Relaxed point defects in Hf4SiN3 (P63/mmc)

Each is one defect in a periodic cell, named by the atoms that it adds and removes. Nearby atoms may have rearranged, and its site needn't be the most stable one. Unless it was free, the lattice is the bulk crystal's, which may come from another functional.

One interstitial O atom (Hf56N42OSi14), relaxed in r2SCAN with the lattice free:
113
Lattice="8.0035 -2.7672 -0.0077 1.5851 -8.3465 -0.0055 0.0188 -0.0122 -23.7657" pbc="T T T"
Hf 6.413 -9.282 -22.443
Hf 1.609 -6.513 -22.435
Hf 4.811 -6.501 -22.439
Hf 8.017 -6.504 -22.449
Hf 3.218 -3.724 -22.439
Hf 6.416 -3.719 -22.437
Hf 1.621 -0.945 -22.431
N 8.01 -10.212 -21.203
N 3.214 -7.439 -21.197
N 6.413 -7.429 -21.196
N 1.616 -4.656 -21.192
N 4.821 -4.65 -21.193
N 8.024 -4.646 -21.202
N 3.223 -1.871 -21.194
Hf 4.808 -8.366 -19.898
Hf 8.019 -8.356 -19.9
Hf 3.222 -5.582 -19.9
Hf 6.425 -5.577 -19.896
Hf 1.618 -2.802 -19.887
Hf 4.822 -2.796 -19.893
Hf 0.02 -0.014 -19.89
Si 6.42 -9.29 -17.858
Si 1.63 -6.495 -17.853
Si 4.832 -6.525 -17.855
Si 8.025 -6.51 -17.858
Si 3.221 -3.738 -17.853
Si 6.429 -3.723 -17.855
Si 1.608 -0.945 -17.85
Hf 4.809 -8.368 -15.817
Hf 8.026 -8.356 -15.821
Hf 3.227 -5.586 -15.813
Hf 6.427 -5.584 -15.818
Hf 1.619 -2.804 -15.819
Hf 4.825 -2.797 -15.815
Hf 0.023 -0.015 -15.81
N 8.007 -10.215 -14.514
N 3.217 -7.441 -14.504
N 6.418 -7.433 -14.517
N 1.617 -4.657 -14.508
N 4.825 -4.646 -14.515
N 8.028 -4.647 -14.515
N 3.232 -1.876 -14.507
Hf 6.416 -9.279 -13.263
Hf 1.61 -6.519 -13.275
Hf 4.817 -6.498 -13.275
Hf 3.219 -3.73 -13.258
Hf 6.427 -3.725 -13.261
Hf 1.63 -0.951 -13.27
Hf 8.019 -6.502 -13.237
N 4.82 -8.358 -11.927
N 8.034 -8.372 -11.927
N 3.209 -5.582 -11.924
N 6.412 -5.586 -11.931
N 1.625 -2.789 -11.927
N 4.822 -2.79 -11.935
N 0.03 -0.03 -11.915
Hf 7.993 -10.195 -10.594
Hf 3.219 -7.435 -10.603
Hf 6.427 -7.44 -10.589
Hf 1.611 -4.65 -10.587
Hf 8.025 -4.657 -10.601
Hf 4.86 -4.648 -10.607
Hf 3.216 -1.894 -10.589
N 3.212 -3.708 -9.372
N 6.415 -3.735 -9.361
N 6.431 -9.273 -9.335
N 1.633 -6.526 -9.345
N 4.797 -6.521 -9.335
N 8.029 -6.522 -9.321
N 1.617 -0.917 -9.333
Hf 3.247 -5.479 -8.067
Hf 4.829 -2.789 -8.055
Hf 4.859 -8.389 -8.029
Hf 6.406 -5.631 -8.039
Hf 7.944 -2.867 -8.047
Hf 1.616 -2.765 -8.006
Hf 8.127 -8.386 -7.931
O 3.2 -7.429 -7.113
Si 7.896 -10.352 -5.973
Si 6.379 -7.513 -5.965
Si 7.917 -4.663 -5.966
Si 4.803 -4.643 -5.966
Si 1.755 -4.467 -5.963
Si 3.306 -1.774 -5.956
Si 2.174 -6.825 -5.888
Hf 8.036 -8.339 -3.962
Hf 4.793 -8.35 -3.904
Hf 6.381 -5.603 -3.91
Hf 3.199 -5.53 -3.855
Hf 4.809 -2.797 -3.881
Hf 7.966 -2.798 -3.879
Hf 1.614 -2.741 -3.926
N 6.379 -9.245 -2.621
N 1.582 -6.496 -2.575
N 4.791 -6.499 -2.594
N 8.009 -6.494 -2.621
N 3.182 -3.693 -2.58
N 6.398 -3.726 -2.584
N 1.598 -0.922 -2.581
Hf 7.977 -10.185 -1.357
Hf 3.189 -7.417 -1.356
Hf 6.392 -7.416 -1.359
Hf 8.003 -4.633 -1.358
Hf 3.199 -1.862 -1.352
Hf 1.591 -4.639 -1.342
Hf 4.804 -4.64 -1.344
N 4.793 -8.347 -0.021
N 7.993 -8.343 -0.024
N 3.19 -5.57 -0.012
N 6.4 -5.561 -0.016
N 1.596 -2.777 -0.01
N 4.797 -2.778 -0.013
N 8.001 -2.777 -0.022

One interstitial He atom (HeHf56N42Si14), relaxed in r2SCAN with the lattice free:
113
Lattice="-6.422 -5.5676 -0.0024 -8.0245 2.7803 -0.005 -0.0132 0.0048 -23.7182" pbc="T T T"
Hf -9.668 -3.713 -22.41
Hf -6.462 -3.704 -22.403
Hf -11.283 -0.925 -22.386
Hf -8.046 -0.936 -22.398
Hf -4.848 -0.912 -22.408
Hf -1.642 -0.925 -22.398
Hf -6.467 1.864 -22.407
N -9.67 -1.855 -21.183
N -3.234 -1.87 -21.179
N -12.877 -1.848 -21.163
N -8.088 0.945 -21.17
N -4.825 0.953 -21.178
N -8.073 -4.621 -21.139
N -6.464 -1.884 -21.146
Hf -4.898 -2.748 -19.883
Hf -3.256 -0.053 -19.86
Hf -6.459 0.033 -19.936
Hf -6.445 -5.527 -19.845
Hf -11.287 -2.806 -19.846
Hf -8.136 -2.775 -19.755
Hf -9.638 0.022 -19.837
Si -9.725 -4.01 -17.801
Si -6.43 -3.626 -17.812
Si -9.996 -1.665 -17.801
Si -5 -0.859 -17.817
Si -1.613 -0.908 -17.79
Si -7.775 -0.802 -17.801
Si -6.454 1.83 -17.797
He -3.82 -3.058 -17.482
Hf -6.42 -5.525 -15.752
Hf -8.112 -2.784 -15.843
Hf -11.265 -2.824 -15.745
Hf -4.869 -2.757 -15.746
Hf -3.238 -0.055 -15.732
Hf -9.595 0.015 -15.748
Hf -6.438 0.018 -15.668
N -8.051 -4.627 -14.46
N -6.435 -1.898 -14.45
N -12.853 -1.851 -14.439
N -9.644 -1.867 -14.416
N -3.213 -1.88 -14.42
N -8.06 0.941 -14.433
N -4.808 0.941 -14.418
Hf -9.646 -3.723 -13.189
Hf -6.439 -3.713 -13.202
Hf -11.256 -0.932 -13.219
Hf -8.024 -0.942 -13.202
Hf -4.823 -0.921 -13.195
Hf -1.617 -0.931 -13.196
Hf -6.447 1.852 -13.193
N -11.248 -2.783 -11.865
N -8.044 -2.784 -11.866
N -4.833 -2.789 -11.863
N -9.648 -0.009 -11.868
N -6.433 -0.004 -11.855
N -3.221 -0.01 -11.853
N -0.019 -0.001 -11.854
Hf -8.041 -4.637 -10.522
Hf -12.855 -1.867 -10.522
Hf -9.644 -1.857 -10.518
Hf -6.438 -1.862 -10.522
Hf -3.228 -1.853 -10.515
Hf -8.04 0.925 -10.518
Hf -4.834 0.923 -10.519
N -9.65 -3.715 -9.282
N -6.433 -3.714 -9.277
N -11.253 -0.932 -9.286
N -8.043 -0.93 -9.281
N -4.833 -0.932 -9.278
N -1.621 -0.93 -9.279
N -6.437 1.852 -9.275
Hf -11.255 -2.79 -7.979
Hf -8.047 -2.785 -7.978
Hf -4.834 -2.782 -7.977
Hf -9.649 -0.009 -7.977
Hf -6.437 -0.003 -7.983
Hf -3.221 -0.003 -7.974
Hf -0.02 0 -7.977
Si -8.042 -4.635 -5.941
Si -12.869 -1.857 -5.944
Si -9.656 -1.867 -5.942
Si -3.228 -1.856 -5.939
Si -6.443 -1.848 -5.94
Si -8.041 0.928 -5.942
Si -4.829 0.924 -5.94
Hf -11.259 -2.788 -3.907
Hf -8.051 -2.784 -3.905
Hf -4.837 -2.78 -3.902
Hf -9.65 -0.008 -3.908
Hf -6.44 -0.001 -3.899
Hf -3.224 -0.001 -3.904
Hf -0.025 0.001 -3.898
N -9.655 -3.712 -2.601
N -6.438 -3.712 -2.605
N -11.258 -0.93 -2.601
N -8.048 -0.928 -2.602
N -4.838 -0.929 -2.603
N -1.627 -0.927 -2.596
N -6.44 1.853 -2.606
Hf -8.045 -4.634 -1.358
Hf -12.862 -1.865 -1.366
Hf -9.65 -1.854 -1.366
Hf -6.444 -1.86 -1.36
Hf -3.235 -1.851 -1.364
Hf -8.046 0.928 -1.367
Hf -4.839 0.925 -1.36
N -11.254 -2.781 -0.021
N -8.055 -2.78 -0.016
N -4.84 -2.785 -0.019
N -9.654 -0.006 -0.015
N -6.442 0 -0.028
N -3.227 -0.007 -0.024
N -0.026 -0.001 -0.018
